Relaxed structures from a DFT study of Si2H6 adsorbed on Si(100)-(2×1), with one Cl on each dimer atom

They can include metastable forms and reference structures, such as a clean host or a free molecule. Learned potentials proposed many of the starting structures, and made any amorphous part.

A slab (Cl8H22Si58), relaxed in r2SCAN+rVV10 with the first 32 atoms held:
88
Lattice="10.8715 0 0 0 10.8715 0 0 0 32" pbc="T T F"
H 0.805 0.805 5.004
H 6.24 0.804 5
H 1.913 1.913 5.004
H 7.35 1.914 5
H 3.523 3.523 5.004
H 8.958 3.522 5
H 4.63 4.63 5.004
H 10.068 4.632 5
H 0.804 6.24 5
H 6.241 6.241 5.004
H 7.348 7.348 5.004
H 1.914 7.35 5
H 3.522 8.958 5
H 8.959 8.959 5.004
H 4.632 10.068 5
H 10.066 10.066 5.004
Si 0 0 5.927
Si 5.436 0 5.927
Si 2.718 2.718 5.927
Si 8.154 2.718 5.927
Si 0 5.436 5.927
Si 5.436 5.436 5.927
Si 2.718 8.154 5.927
Si 8.154 8.154 5.927
Si 4.077 1.359 7.286
Si 9.513 1.359 7.286
Si 1.359 4.077 7.286
Si 6.795 4.077 7.286
Si 4.077 6.795 7.286
Si 9.513 6.795 7.286
Si 1.359 9.513 7.286
Si 6.795 9.513 7.286
Si 8.132 0.022 8.643
Si 5.458 2.697 8.643
Si 10.85 2.74 8.644
Si 8.175 5.414 8.643
Si 2.696 5.457 8.643
Si 0.022 8.132 8.643
Si 5.414 8.176 8.643
Si 2.74 10.85 8.643
Si 1.359 1.358 9.923
Si 4.077 4.077 9.924
Si 6.795 6.795 9.923
Si 9.514 9.513 9.922
Si 6.795 1.36 10.078
Si 9.512 4.077 10.078
Si 1.359 6.795 10.077
Si 4.077 9.514 10.078
Si 0 0 11.246
Si 2.719 2.716 11.245
Si 5.436 5.436 11.246
Si 8.156 8.154 11.243
Si 5.435 0.002 11.474
Si 8.153 2.719 11.476
Si 10.87 5.436 11.474
Si 2.716 8.155 11.474
Si 9.579 1.294 12.727
Si 4.011 1.425 12.73
Si 1.423 4.009 12.722
Si 6.729 4.143 12.73
Si 4.141 6.731 12.723
Si 9.447 6.861 12.728
Si 6.862 9.449 12.72
Si 1.293 9.579 12.727
Si 2.215 0.502 13.944
Si 0.504 2.214 13.941
Si 4.93 3.224 13.944
Si 3.218 4.933 13.932
Si 7.649 5.942 13.942
Si 5.939 7.654 13.931
Si 10.367 8.658 13.941
Si 8.656 10.369 13.939
Cl 2.71 -0.001 15.878
Cl 0.007 2.714 15.876
Cl 5.414 2.739 15.885
Cl 2.698 5.436 15.861
Cl 8.14 5.453 15.88
Cl 5.444 8.18 15.861
Cl 10.864 8.166 15.877
Cl 8.156 10.869 15.873
H 2.608 7.961 17.785
H 5.492 5.586 17.883
H 4.514 8.962 18.865
Si 4.59 5.786 19.044
Si 3.517 7.864 18.955
H 3.587 4.691 19.066
H 2.715 8.06 20.19
H 5.397 5.709 20.29

A slab (Cl8H22Si58), relaxed in r2SCAN+rVV10 with the first 32 atoms held:
88
Lattice="10.8715 0 0 0 10.8715 0 0 0 32" pbc="T T F"
H 0.805 0.805 5.004
H 6.24 0.804 5
H 1.913 1.913 5.004
H 7.35 1.914 5
H 3.523 3.523 5.004
H 8.958 3.522 5
H 4.63 4.63 5.004
H 10.068 4.632 5
H 0.804 6.24 5
H 6.241 6.241 5.004
H 7.348 7.348 5.004
H 1.914 7.35 5
H 3.522 8.958 5
H 8.959 8.959 5.004
H 4.632 10.068 5
H 10.066 10.066 5.004
Si 0 0 5.927
Si 5.436 0 5.927
Si 2.718 2.718 5.927
Si 8.154 2.718 5.927
Si 0 5.436 5.927
Si 5.436 5.436 5.927
Si 2.718 8.154 5.927
Si 8.154 8.154 5.927
Si 4.077 1.359 7.286
Si 9.513 1.359 7.286
Si 1.359 4.077 7.286
Si 6.795 4.077 7.286
Si 4.077 6.795 7.286
Si 9.513 6.795 7.286
Si 1.359 9.513 7.286
Si 6.795 9.513 7.286
Si 8.132 0.022 8.642
Si 5.458 2.696 8.642
Si 10.85 2.739 8.643
Si 8.176 5.414 8.642
Si 2.696 5.458 8.642
Si 0.022 8.132 8.642
Si 5.414 8.176 8.642
Si 2.739 10.85 8.643
Si 1.359 1.359 9.923
Si 4.076 4.076 9.92
Si 6.795 6.795 9.92
Si 9.514 9.514 9.92
Si 6.795 1.359 10.076
Si 9.513 4.077 10.076
Si 1.359 6.795 10.076
Si 4.077 9.513 10.076
Si 0.001 -0.001 11.245
Si 2.718 2.718 11.245
Si 5.436 5.435 11.24
Si 8.155 8.155 11.24
Si 5.436 0.001 11.472
Si 8.155 2.718 11.473
Si 0.002 5.436 11.473
Si 2.717 8.154 11.473
Si 9.579 1.294 12.725
Si 4.012 1.425 12.725
Si 1.426 4.012 12.726
Si 6.729 4.142 12.721
Si 4.143 6.728 12.72
Si 9.448 6.863 12.72
Si 6.862 9.448 12.72
Si 1.294 9.578 12.727
Si 2.215 0.503 13.938
Si 0.505 2.215 13.938
Si 4.934 3.222 13.937
Si 3.223 4.934 13.938
Si 7.652 5.94 13.928
Si 5.939 7.651 13.929
Si 10.367 8.656 13.939
Si 8.657 10.368 13.936
Cl 2.71 0.008 15.874
Cl 0.01 2.71 15.873
Cl 5.433 2.727 15.871
Cl 2.731 5.438 15.872
Cl 8.17 5.429 15.855
Cl 5.424 8.166 15.855
Cl 10.854 8.156 15.875
Cl 8.156 10.864 15.869
H 5.581 5.351 17.841
H 7.992 8.219 17.914
Si 5.742 6.236 19.021
H 8.922 6.256 18.966
H 4.664 7.259 18.996
Si 7.84 7.272 19.046
H 5.581 5.419 20.252
H 8 8.024 20.317

A slab (Cl8H22Si58), relaxed in r2SCAN+rVV10 with the first 32 atoms held:
88
Lattice="10.8715 0 0 0 10.8715 0 0 0 32" pbc="T T F"
H 0.805 0.805 5.004
H 6.24 0.804 5
H 1.913 1.913 5.004
H 7.35 1.914 5
H 3.523 3.523 5.004
H 8.958 3.522 5
H 4.63 4.63 5.004
H 10.068 4.632 5
H 0.804 6.24 5
H 6.241 6.241 5.004
H 7.348 7.348 5.004
H 1.914 7.35 5
H 3.522 8.958 5
H 8.959 8.959 5.004
H 4.632 10.068 5
H 10.066 10.066 5.004
Si 0 0 5.927
Si 5.436 0 5.927
Si 2.718 2.718 5.927
Si 8.154 2.718 5.927
Si 0 5.436 5.927
Si 5.436 5.436 5.927
Si 2.718 8.154 5.927
Si 8.154 8.154 5.927
Si 4.077 1.359 7.286
Si 9.513 1.359 7.286
Si 1.359 4.077 7.286
Si 6.795 4.077 7.286
Si 4.077 6.795 7.286
Si 9.513 6.795 7.286
Si 1.359 9.513 7.286
Si 6.795 9.513 7.286
Si 8.129 0.025 8.642
Si 5.457 2.697 8.642
Si 10.85 2.739 8.645
Si 8.178 5.413 8.642
Si 2.699 5.454 8.643
Si 0.022 8.131 8.64
Si 5.413 8.18 8.642
Si 2.739 10.85 8.644
Si 1.361 1.36 9.925
Si 4.078 4.073 9.927
Si 6.796 6.797 9.914
Si 9.511 9.513 9.915
Si 6.792 1.362 10.08
Si 9.51 4.074 10.081
Si 1.36 6.793 10.073
Si 4.079 9.518 10.081
Si 5.445 5.438 11.236
Si 8.155 8.153 11.234
Si 10.867 10.87 11.238
Si 2.725 2.708 11.255
Si 5.431 0.013 11.485
Si 8.143 2.722 11.483
Si 0.008 5.43 11.471
Si 2.721 8.149 11.468
Si 9.572 1.29 12.721
Si 1.433 4.007 12.727
Si 6.707 4.143 12.734
Si 4.146 6.721 12.713
Si 9.451 6.857 12.711
Si 6.861 9.449 12.713
Si 1.296 9.577 12.71
Si 4.022 1.444 12.76
Si 2.207 0.499 13.934
Si 0.494 2.214 13.93
Si 3.236 4.925 13.941
Si 7.648 5.951 13.92
Si 5.935 7.656 13.921
Si 10.379 8.646 13.922
Si 8.668 10.347 13.926
Si 4.953 3.218 14.021
Cl 2.67 5.531 15.835
Cl 10.816 2.714 15.853
Cl 8.139 5.524 15.88
Cl 5.434 8.151 15.858
Cl 10.862 8.154 15.862
Cl 2.647 10.817 15.873
Cl 8.19 10.765 15.888
Si 5.713 2.736 16.203
H 7.19 2.682 16.159
H 5.171 1.439 16.666
H 5.277 3.832 17.106
H 2.763 2.709 17.189
Si 2.711 2.813 18.66
H 2.726 4.231 19.076
Cl 0.963 1.951 19.307
H 3.844 2.081 19.265

A slab (Cl8H22Si58), relaxed in r2SCAN+rVV10 with the first 32 atoms held:
88
Lattice="10.8715 0 0 0 10.8715 0 0 0 32" pbc="T T F"
H 0.805 0.805 5.004
H 6.24 0.804 5
H 1.913 1.913 5.004
H 7.35 1.914 5
H 3.523 3.523 5.004
H 8.958 3.522 5
H 4.63 4.63 5.004
H 10.068 4.632 5
H 0.804 6.24 5
H 6.241 6.241 5.004
H 7.348 7.348 5.004
H 1.914 7.35 5
H 3.522 8.958 5
H 8.959 8.959 5.004
H 4.632 10.068 5
H 10.066 10.066 5.004
Si 0 0 5.927
Si 5.436 0 5.927
Si 2.718 2.718 5.927
Si 8.154 2.718 5.927
Si 0 5.436 5.927
Si 5.436 5.436 5.927
Si 2.718 8.154 5.927
Si 8.154 8.154 5.927
Si 4.077 1.359 7.286
Si 9.513 1.359 7.286
Si 1.359 4.077 7.286
Si 6.795 4.077 7.286
Si 4.077 6.795 7.286
Si 9.513 6.795 7.286
Si 1.359 9.513 7.286
Si 6.795 9.513 7.286
Si 8.135 0.018 8.643
Si 5.458 2.695 8.64
Si 10.849 2.745 8.641
Si 8.175 5.415 8.644
Si 2.693 5.46 8.642
Si 0.021 8.132 8.642
Si 5.414 8.175 8.644
Si 2.742 10.848 8.641
Si 1.361 1.362 9.911
Si 4.077 4.077 9.913
Si 6.796 6.797 9.925
Si 9.514 9.51 9.926
Si 6.796 1.356 10.073
Si 9.515 4.083 10.081
Si 1.356 6.797 10.079
Si 4.074 9.508 10.081
Si 0.011 0.003 11.233
Si 2.719 2.718 11.232
Si 5.432 5.434 11.237
Si 8.162 8.145 11.254
Si 8.157 2.713 11.467
Si 10.867 5.449 11.485
Si 2.705 8.158 11.483
Si 5.443 10.864 11.469
Si 9.582 1.283 12.711
Si 4.015 1.419 12.706
Si 1.425 4.011 12.713
Si 6.734 4.141 12.71
Si 4.133 6.722 12.72
Si 6.868 9.442 12.727
Si 1.267 9.578 12.733
Si 9.457 6.881 12.759
Si 2.213 0.513 13.917
Si 0.499 2.217 13.921
Si 4.945 3.206 13.917
Si 3.233 4.905 13.925
Si 7.645 5.934 13.935
Si 5.929 7.645 13.924
Si 8.671 10.36 13.941
Si 10.387 8.652 14.024
Cl 8.098 0.126 15.826
Cl 5.363 8.152 15.843
Cl 2.72 0.093 15.874
Cl 5.432 2.719 15.857
Cl 10.87 2.714 15.857
Cl 2.763 5.302 15.892
Cl 8.098 5.399 15.874
H 1.803 8.069 16.064
Si 0.333 8.189 16.187
H 10.63 6.932 16.717
H 8.313 8.227 17.041
H 10.866 9.335 17.065
Si 8.054 8.399 18.483
H 6.619 8.644 18.729
H 8.873 9.504 19.025
Cl 8.6 6.658 19.427
